Relaxed point defects in Ba2SiTe4 (P21/m)

Each is one defect in a periodic cell, named by the atoms that it adds and removes. Nearby atoms may have rearranged, and its site needn't be the most stable one. Unless it was free, the lattice is the bulk crystal's, which may come from another functional.

One interstitial Mn atom (Ba16MnSi8Te32, charge +3, atomic moments summing to 3.8 μB), relaxed in r2SCAN+rVV10:
57
Lattice="-4.4063 7.601 -9.1045 -4.4063 -7.601 -9.1045 -14.9811 0 0.044" pbc="T T T"
Te -16.908 -0.128 -15.833
Te -9.637 0.059 -15.351
Te -20.428 1.506 -14.957
Te -13.17 2.097 -14.929
Ba -12.377 -2.08 -14.402
Ba -19.617 -2.002 -14.379
Mn -10.867 1.884 -13.561
Ba -16.115 1.817 -12.947
Ba -7.607 2.299 -12.666
Te -15.249 -1.976 -12.494
Te -7.623 -1.582 -12.535
Te -11.077 -3.806 -11.653
Te -11.323 0.032 -11.59
Te -18.804 3.694 -11.601
Te -18.72 -3.899 -11.545
Te -18.657 -0.023 -11.529
Te -10.973 3.73 -11.55
Si -9.637 -1.832 -11.115
Si -9.577 5.802 -11.077
Si -17.224 -1.983 -10.954
Si -17.241 5.593 -11.024
Te -14.446 -5.77 -9.777
Te -6.859 -5.775 -9.706
Te -14.518 1.839 -9.732
Ba -13.447 5.64 -9.595
Ba -13.446 -1.989 -9.544
Ba -5.856 -1.887 -9.503
Te -6.945 1.717 -9.502
Ba -5.768 5.783 -9.482
Ba -10.471 -5.704 -8.793
Ba -17.895 -5.727 -8.661
Ba -10.364 1.823 -8.653
Te -9.348 -1.917 -8.623
Ba -17.942 1.886 -8.644
Te -9.237 5.725 -8.608
Te -16.892 -2.021 -8.463
Te -16.911 5.644 -8.535
Si -14.019 -5.828 -7.311
Si -6.631 -5.692 -7.266
Si -14.08 1.839 -7.269
Si -6.552 1.887 -7.047
Te -12.678 -3.831 -6.654
Te -12.563 -0.08 -6.689
Te -12.608 3.794 -6.726
Te -5.13 3.89 -6.601
Te -5.1 -0.07 -6.522
Te -5.197 -3.806 -6.376
Te -16.052 1.821 -5.722
Te -8.623 1.9 -5.64
Ba -15.207 -1.799 -5.291
Ba -7.958 -1.763 -5.315
Ba -11.636 1.927 -3.876
Ba -4.009 1.965 -3.88
Te -10.847 -2.139 -3.439
Te -3.138 -1.684 -3.403
Te -14.18 0.019 -2.469
Te -6.77 0.021 -2.537

One interstitial Mn atom (Ba16MnSi8Te32, charge +1, atomic moments summing to 3.8 μB), relaxed in r2SCAN+rVV10:
57
Lattice="-4.4063 7.601 -9.1045 -4.4063 -7.601 -9.1045 -14.9811 0 0.044" pbc="T T T"
Te -9.491 -0.061 -15.841
Te -16.876 -0.009 -15.393
Te -12.943 1.702 -14.903
Te -20.846 1.78 -14.793
Ba -12.147 -1.887 -14.361
Ba -19.843 -1.841 -14.372
Mn -18.448 1.893 -13.848
Ba -8.714 1.896 -12.934
Ba -15.345 2.26 -12.698
Te -15.095 -1.988 -12.467
Te -7.772 -1.86 -12.502
Te -11.2 -3.855 -11.561
Te -18.719 -3.776 -11.635
Te -18.528 0.131 -11.608
Te -18.596 3.74 -11.644
Te -11.218 0.014 -11.463
Te -11.333 3.794 -11.544
Si -17.155 -1.912 -11.069
Si -9.745 -1.925 -10.955
Si -17.145 5.726 -11.043
Si -9.752 5.667 -11.011
Te -6.993 -5.785 -9.775
Te -7.017 1.845 -9.717
Ba -5.912 -1.817 -9.578
Ba -5.975 5.676 -9.607
Te -14.431 -5.739 -9.548
Te -14.499 1.655 -9.533
Ba -13.374 -1.965 -9.435
Ba -13.29 5.915 -9.42
Ba -18.004 -5.593 -8.705
Ba -10.413 -5.693 -8.647
Te -16.904 -1.936 -8.561
Ba -17.928 1.912 -8.643
Ba -10.443 1.949 -8.636
Te -16.785 5.529 -8.575
Te -9.338 -1.994 -8.474
Te -9.394 5.666 -8.52
Si -6.557 -5.74 -7.311
Si -6.608 1.883 -7.237
Si -13.943 -5.721 -7.127
Si -14.099 1.875 -7.083
Te -5.261 -3.718 -6.694
Te -5.11 -0.026 -6.654
Te -5.186 3.859 -6.706
Te -12.734 3.902 -6.631
Te -12.614 -0.047 -6.528
Te -12.577 -3.711 -6.41
Te -8.593 1.88 -5.696
Te -16.153 1.86 -5.641
Ba -15.398 -1.789 -5.256
Ba -7.764 -1.746 -5.255
Ba -11.618 1.991 -3.854
Ba -4.127 2.002 -3.874
Te -3.368 -2.052 -3.445
Te -10.665 -1.713 -3.323
Te -6.678 0.086 -2.47
Te -14.24 0.034 -2.437

One interstitial Mn atom (Ba16MnSi8Te32, charge -1, atomic moments summing to 3.7 μB), loosely relaxed in r2SCAN+rVV10:
57
Lattice="-4.4063 7.601 -9.1045 -4.4063 -7.601 -9.1045 -14.9811 0 0.044" pbc="T T T"
Mn -18.955 0.412 -17.636
Te -9.598 -0.079 -15.985
Te -17.131 -0.091 -15.675
Te -13.05 1.811 -14.894
Ba -12.199 -1.944 -14.411
Ba -19.554 -2.064 -14.174
Te -20.538 2.299 -14.034
Ba -8.611 1.575 -13.072
Ba -16.098 1.979 -12.94
Te -7.67 -1.91 -12.57
Te -15.184 -1.572 -12.498
Te -10.929 3.648 -11.687
Te -11.088 -3.852 -11.605
Te -11.252 -0.022 -11.58
Te -18.702 0.01 -11.471
Te -18.44 -3.912 -11.404
Te -18.538 3.766 -11.199
Si -9.691 5.754 -11.132
Si -9.676 -1.901 -11.037
Si -17.118 -1.854 -10.92
Si -17.062 5.739 -10.788
Te -14.229 -5.365 -10.326
Te -7.175 -5.589 -9.768
Te -7.02 1.995 -9.804
Ba -5.887 -2.062 -9.587
Ba -13.387 -2.02 -9.576
Te -14.471 1.894 -9.648
Ba -13.145 5.238 -9.61
Ba -6.041 5.639 -9.645
Ba -10.638 -5.774 -8.701
Ba -10.363 1.823 -8.686
Te -9.444 5.768 -8.603
Te -9.31 -1.81 -8.546
Ba -17.858 1.657 -8.526
Ba -17.542 -5.553 -8.406
Te -16.728 -1.873 -8.401
Te -16.385 6.14 -8.267
Si -6.644 -5.701 -7.325
Si -6.644 1.931 -7.321
Si -14.038 1.845 -7.166
Si -14.464 -5.656 -6.753
Te -12.607 -0.156 -6.744
Te -5.325 -0.101 -6.731
Te -5.079 3.81 -6.746
Te -12.753 -3.802 -6.591
Te -5.132 -3.823 -6.642
Te -12.541 3.751 -6.554
Te -8.581 2.062 -5.733
Te -15.999 1.842 -5.573
Ba -7.858 -2.057 -5.286
Ba -15.112 -1.86 -4.979
Ba -11.657 1.615 -3.908
Ba -4.2 1.832 -3.933
Te -3.294 -1.638 -3.534
Te -10.749 -1.996 -3.399
Te -6.919 -0.029 -2.518
Te -14.233 0.054 -2.149

One interstitial Mn atom (Ba16MnSi8Te32, atomic moments summing to 3 μB), relaxed in r2SCAN+rVV10:
57
Lattice="-4.4063 7.601 -9.1045 -4.4063 -7.601 -9.1045 -14.9811 0 0.044" pbc="T T T"
Mn -19.034 0.359 -17.503
Te -9.593 -0.083 -15.918
Te -17.214 -0.169 -15.597
Te -13.066 1.781 -14.869
Ba -12.18 -1.964 -14.395
Te -20.532 2.405 -14.349
Ba -19.652 -2.186 -14.22
Ba -8.504 1.569 -13.013
Ba -16.062 1.952 -12.923
Te -7.686 -1.963 -12.537
Te -15.154 -1.573 -12.495
Te -10.915 3.64 -11.686
Te -18.761 0.01 -11.573
Te -11.217 -0.023 -11.609
Te -18.434 -3.906 -11.479
Te -11.11 -3.877 -11.549
Te -18.515 3.782 -11.222
Si -9.694 5.753 -11.137
Si -9.692 -1.918 -11.01
Si -17.147 -1.824 -10.993
Si -17.091 5.764 -10.837
Te -14.411 -5.309 -10.037
Te -7.005 2.046 -9.779
Te -7.134 -5.596 -9.72
Ba -5.853 -2.069 -9.572
Ba -13.389 -1.937 -9.553
Te -14.461 1.896 -9.621
Ba -13.092 5.276 -9.571
Ba -6.033 5.668 -9.62
Ba -10.64 -5.856 -8.685
Ba -10.362 1.816 -8.698
Ba -17.906 1.615 -8.562
Te -9.446 5.782 -8.607
Ba -17.694 -5.557 -8.484
Te -16.798 -1.84 -8.476
Te -9.268 -1.745 -8.547
Te -16.444 6.033 -8.374
Si -6.638 -5.703 -7.269
Si -6.613 1.941 -7.299
Si -14.017 1.853 -7.144
Si -14.286 -5.637 -6.86
Te -12.583 -0.14 -6.691
Te -5.343 -0.11 -6.697
Te -5.037 3.808 -6.726
Te -12.638 -3.772 -6.606
Te -5.121 -3.827 -6.585
Te -12.539 3.771 -6.522
Te -8.588 2.086 -5.759
Te -16.03 1.809 -5.622
Ba -7.874 -2.119 -5.301
Ba -15.141 -1.805 -5.066
Ba -11.547 1.677 -3.884
Ba -4.199 1.823 -3.907
Te -3.281 -1.659 -3.516
Te -10.734 -1.943 -3.304
Te -6.929 -0.045 -2.577
Te -14.211 0.069 -2.24

One interstitial Mn atom (Ba16MnSi8Te32, charge +2, atomic moments summing to 4.4 μB), relaxed in r2SCAN+rVV10:
57
Lattice="-4.4063 7.601 -9.1045 -4.4063 -7.601 -9.1045 -14.9811 0 0.044" pbc="T T T"
Te -16.934 -0.187 -15.861
Te -9.781 0.182 -15.145
Te -20.454 1.488 -14.965
Te -13.164 2.457 -14.89
Ba -19.664 -2.029 -14.403
Ba -12.347 -2.196 -14.287
Mn -11.233 1.577 -13.28
Ba -16.077 1.732 -12.983
Ba -7.765 2.398 -12.823
Te -15.31 -2.098 -12.555
Te -7.718 -1.356 -12.486
Te -18.716 3.702 -11.701
Te -18.791 -3.92 -11.569
Te -10.931 -3.879 -11.59
Te -18.653 -0.028 -11.594
Te -10.914 3.717 -11.566
Te -11.606 -0.099 -11.261
Si -17.233 5.635 -11.106
Si -17.282 -2.016 -11.005
Si -9.686 -1.793 -11.012
Si -9.513 5.765 -10.995
Te -14.484 -5.877 -9.779
Te -14.579 2.063 -9.831
Te -6.868 -5.935 -9.61
Ba -13.577 -2.368 -9.57
Ba -13.479 5.59 -9.631
Ba -5.848 -1.773 -9.546
Te -6.82 1.921 -9.543
Ba -5.71 5.701 -9.448
Ba -17.94 -5.745 -8.705
Ba -10.407 -5.747 -8.715
Ba -17.947 1.959 -8.711
Ba -10.271 1.858 -8.618
Te -16.946 5.715 -8.588
Te -16.905 -2.01 -8.521
Te -9.255 -1.924 -8.55
Te -9.179 5.641 -8.524
Si -14.064 1.828 -7.391
Si -14.022 -5.873 -7.303
Si -6.614 -5.527 -7.177
Si -6.469 1.989 -7.057
Te -12.623 -0.152 -6.917
Te -5.065 -3.658 -6.674
Te -12.625 3.755 -6.743
Te -12.683 -3.889 -6.613
Te -5.027 0.025 -6.562
Te -5.034 3.959 -6.499
Te -16.033 1.792 -5.821
Te -8.542 1.895 -5.614
Ba -15.216 -1.811 -5.346
Ba -7.74 -1.734 -5.261
Ba -11.697 1.812 -3.963
Ba -3.873 1.947 -3.832
Te -10.838 -2.004 -3.534
Te -3.076 -1.654 -3.325
Te -14.243 0.014 -2.512
Te -6.686 0.004 -2.438
